Relaxed structures: Fm-3m BaS(100) on Pca21 HfO2(100)

5 cells of BaS(100) on 4 of HfO2(100), with [031] along [010]; the film is strained by −0.3% and −0.7% in the plane and +0.4% along its normal. The learned potential PET-MAD placed the film on the substrate, for up to three pairs of terminations. DFT then relaxed up to 6 Å on each side of the interface, with the rest of the substrate held and the rest of the film rigid, and the same atoms of each slab alone.

The interface (30 Ba, 56 Hf, 112 O and 30 S atoms), relaxed in r2SCAN+rVV10:
228
Lattice="10.0294 0 0 0 10.0742 0 0 0 50.4" pbc="T T F"
O 0.015 3.817 7.033
O 5.029 3.817 7.033
O 0.015 8.854 7.033
O 5.029 8.854 7.033
O 2.463 1.127 7.219
O 7.478 1.127 7.219
O 2.463 6.164 7.219
O 7.478 6.164 7.219
Hf 1.203 2.534 7.967
Hf 6.218 2.534 7.967
Hf 1.203 7.571 7.967
Hf 6.218 7.571 7.967
Hf 3.792 4.989 8.149
Hf 8.807 4.989 8.149
Hf 3.792 10.026 8.149
Hf 8.807 10.026 8.149
O 2.72 3.434 8.836
O 7.735 3.434 8.836
O 2.72 8.472 8.836
O 7.735 8.472 8.836
O 0.083 1.286 9.084
O 5.097 1.286 9.084
O 0.083 6.323 9.084
O 5.097 6.323 9.084
O 0.11 3.794 9.623
O 5.124 3.794 9.623
O 0.11 8.831 9.623
O 5.124 8.831 9.623
O 2.738 0.844 9.961
O 7.753 0.844 9.961
O 2.738 5.881 9.961
O 7.753 5.881 9.961
Hf 3.818 2.518 10.558
Hf 8.833 2.518 10.558
Hf 3.818 7.554 10.558
Hf 8.833 7.554 10.558
Hf 1.179 5.009 10.883
Hf 6.193 5.009 10.883
Hf 1.179 10.046 10.883
Hf 6.193 10.046 10.883
O 2.18 3.27 11.454
O 7.194 3.27 11.454
O 2.18 8.307 11.454
O 7.194 8.307 11.454
O 4.831 1.26 11.875
O 9.846 1.26 11.875
O 4.831 6.297 11.875
O 9.846 6.297 11.875
O 4.823 3.772 12.182
O 9.838 3.772 12.182
O 4.823 8.809 12.182
O 9.838 8.809 12.182
O 2.146 0.694 12.669
O 7.16 0.694 12.669
O 2.146 5.731 12.669
O 7.16 5.731 12.669
Hf 1.165 2.522 13.188
Hf 6.18 2.522 13.188
Hf 1.165 7.559 13.188
Hf 6.18 7.559 13.188
Hf 3.849 0.003 13.529
Hf 8.864 0.003 13.529
Hf 3.849 5.04 13.529
Hf 8.864 5.04 13.529
O 2.869 3.213 14.047
O 7.884 3.213 14.047
O 2.869 8.25 14.047
O 7.884 8.25 14.047
O 0.203 1.261 14.584
O 5.218 1.261 14.584
O 0.203 6.298 14.584
O 5.218 6.298 14.584
O 0.203 3.779 14.743
O 5.218 3.779 14.743
O 0.203 8.816 14.743
O 5.218 8.816 14.743
O 2.869 0.694 15.281
O 7.884 0.694 15.281
O 2.869 5.731 15.281
O 7.884 5.731 15.281
Hf 3.849 2.522 15.799
Hf 8.864 2.522 15.799
Hf 3.849 7.559 15.799
Hf 8.864 7.559 15.799
Hf 1.165 0.003 16.14
Hf 6.18 0.003 16.14
Hf 1.165 5.04 16.14
Hf 6.18 5.04 16.14
O 2.146 3.213 16.658
O 7.16 3.213 16.658
O 2.146 8.25 16.658
O 7.16 8.25 16.658
O 4.812 1.261 17.196
O 9.826 1.261 17.196
O 4.812 6.298 17.196
O 9.826 6.298 17.196
O 4.812 3.779 17.355
O 9.826 3.779 17.355
O 4.812 8.816 17.355
O 9.826 8.816 17.355
O 2.146 0.694 17.892
O 7.16 0.694 17.892
O 2.146 5.731 17.892
O 7.16 5.731 17.892
Hf 1.165 2.522 18.41
Hf 6.18 2.522 18.41
Hf 1.165 7.559 18.41
Hf 6.18 7.559 18.41
Hf 3.849 0.003 18.751
Hf 8.864 0.003 18.751
Hf 3.849 5.04 18.751
Hf 8.864 5.04 18.751
O 2.869 3.213 19.27
O 7.884 3.213 19.27
O 2.869 8.25 19.27
O 7.884 8.25 19.27
O 0.197 1.238 19.748
O 0.207 6.281 19.747
O 5.192 6.295 19.721
O 5.183 1.284 19.825
O 0.191 3.763 20.032
O 5.229 3.791 19.967
O 0.193 8.785 20.029
O 5.238 8.831 20.057
O 2.876 0.677 20.538
O 7.784 0.793 20.454
O 7.851 5.793 20.478
O 2.899 5.715 20.552
Hf 8.827 2.497 21.011
Hf 3.895 7.529 21.02
Hf 3.852 2.549 21.087
Hf 8.888 7.485 21.05
Hf 6.139 5.076 21.319
Hf 1.222 9.984 21.347
Hf 6.152 0.083 21.433
Hf 1.301 4.873 21.42
O 2.122 3.072 21.969
O 7.252 3.424 21.962
O 2.324 8.277 22.006
O 7.465 8.624 22.019
O 9.788 1.088 22.204
O 5.096 6.502 22.232
O 9.991 6.155 22.285
O 4.749 1.31 22.505
O 4.773 3.91 22.579
O 9.816 3.634 22.74
O 9.999 8.623 22.746
O 4.983 8.857 22.818
O 7.144 0.997 23.124
O 7.37 6.035 23.072
O 2.076 0.643 23.202
O 2.324 5.622 23.264
Hf 6.152 2.729 23.637
Hf 8.62 9.841 23.632
Hf 0.895 2.174 23.718
Hf 1.299 7.294 23.703
Hf 8.848 5.024 23.849
Hf 6.138 7.413 23.832
Hf 3.686 9.861 23.934
O 7.616 3.714 24.682
Hf 3.597 4.673 24.673
O 2.694 8.324 24.704
O 7.53 8.629 24.743
O 9.73 0.938 24.831
O 2.085 3.211 24.86
O 10.026 6.237 24.906
O 4.903 6.321 24.931
O 4.959 3.354 25.108
S 4.889 0.48 25.914
Ba 6.342 4.095 27.176
S 3.088 4.933 27.215
Ba 4.034 7.821 27.198
Ba 8.237 9.921 27.206
Ba 1.964 1.897 27.267
Ba 0.058 5.999 27.528
S 9.175 2.956 27.605
S 7.122 6.986 27.572
S 1.08 8.959 27.582
S 2.175 1.933 30.531
S 6.079 3.87 30.529
S 4.107 7.98 30.546
S 8.063 9.982 30.548
Ba 9.123 2.907 30.619
Ba 3.127 4.943 30.559
Ba 7.108 6.947 30.605
Ba 1.089 8.985 30.613
Ba 5.115 0.888 30.706
S 0.13 5.94 30.687
S 5.115 0.904 33.802
Ba 2.106 1.911 33.802
S 9.127 2.918 33.802
Ba 6.118 3.926 33.802
S 3.109 4.933 33.802
Ba 0.1 5.941 33.802
S 7.121 6.948 33.802
Ba 4.112 7.956 33.802
S 1.103 8.963 33.802
Ba 8.124 9.97 33.802
Ba 5.115 0.904 37.01
S 2.106 1.911 37.01
Ba 9.127 2.918 37.01
S 6.118 3.926 37.01
Ba 3.109 4.933 37.01
S 0.1 5.941 37.01
Ba 7.121 6.948 37.01
S 4.112 7.956 37.01
Ba 1.103 8.963 37.01
S 8.124 9.97 37.01
S 5.117 0.904 40.231
Ba 2.11 1.911 40.222
S 9.129 2.919 40.231
Ba 6.122 3.926 40.222
S 3.111 4.934 40.231
Ba 0.104 5.941 40.222
S 7.123 6.949 40.231
Ba 4.116 7.956 40.222
S 1.105 8.964 40.231
Ba 8.127 9.971 40.222
Ba 5.118 0.896 43.369
S 2.11 1.906 43.363
Ba 9.13 2.911 43.369
S 6.122 3.921 43.363
Ba 3.112 4.926 43.369
S 0.104 5.935 43.363
Ba 7.124 6.941 43.369
S 4.116 7.95 43.363
Ba 1.107 8.956 43.369
S 8.128 9.965 43.363

The strained slab of Fm-3m BaS(100) alone (30 Ba and 30 S atoms), relaxed in r2SCAN+rVV10:
60
Lattice="10.0294 0 0 0 10.0742 0 0 0 30.24" pbc="T T F"
S 5.122 0.892 7.166
Ba 2.112 1.896 7.159
S 9.132 2.907 7.165
Ba 6.125 3.912 7.162
S 3.115 4.922 7.164
Ba 0.109 5.926 7.156
S 7.126 6.937 7.164
Ba 4.117 7.939 7.162
S 1.109 8.95 7.163
Ba 8.125 9.953 7.154
Ba 5.116 0.896 10.306
S 2.107 1.903 10.299
Ba 9.127 2.909 10.303
S 6.118 3.92 10.302
Ba 3.109 4.924 10.305
S 0.1 5.933 10.297
Ba 7.123 6.939 10.304
S 4.112 7.949 10.299
Ba 1.104 8.953 10.304
S 8.124 9.963 10.298
S 5.115 0.897 13.52
Ba 2.107 1.904 13.52
S 9.127 2.911 13.52
Ba 6.118 3.919 13.52
S 3.109 4.926 13.52
Ba 0.101 5.934 13.52
S 7.121 6.941 13.52
Ba 4.112 7.949 13.52
S 1.103 8.956 13.52
Ba 8.124 9.963 13.52
Ba 5.115 0.897 16.727
S 2.107 1.904 16.727
Ba 9.127 2.911 16.727
S 6.118 3.919 16.727
Ba 3.109 4.926 16.727
S 0.101 5.934 16.727
Ba 7.121 6.941 16.727
S 4.112 7.949 16.727
Ba 1.103 8.956 16.727
S 8.124 9.963 16.727
S 5.117 0.897 19.948
Ba 2.11 1.904 19.94
S 9.129 2.912 19.948
Ba 6.122 3.919 19.94
S 3.111 4.927 19.948
Ba 0.104 5.934 19.94
S 7.123 6.942 19.948
Ba 4.116 7.949 19.94
S 1.106 8.957 19.948
Ba 8.128 9.964 19.94
Ba 5.119 0.889 23.086
S 2.111 1.899 23.08
Ba 9.13 2.904 23.086
S 6.123 3.914 23.08
Ba 3.113 4.919 23.086
S 0.105 5.928 23.08
Ba 7.125 6.934 23.086
S 4.117 7.943 23.08
Ba 1.107 8.949 23.086
S 8.129 9.958 23.08
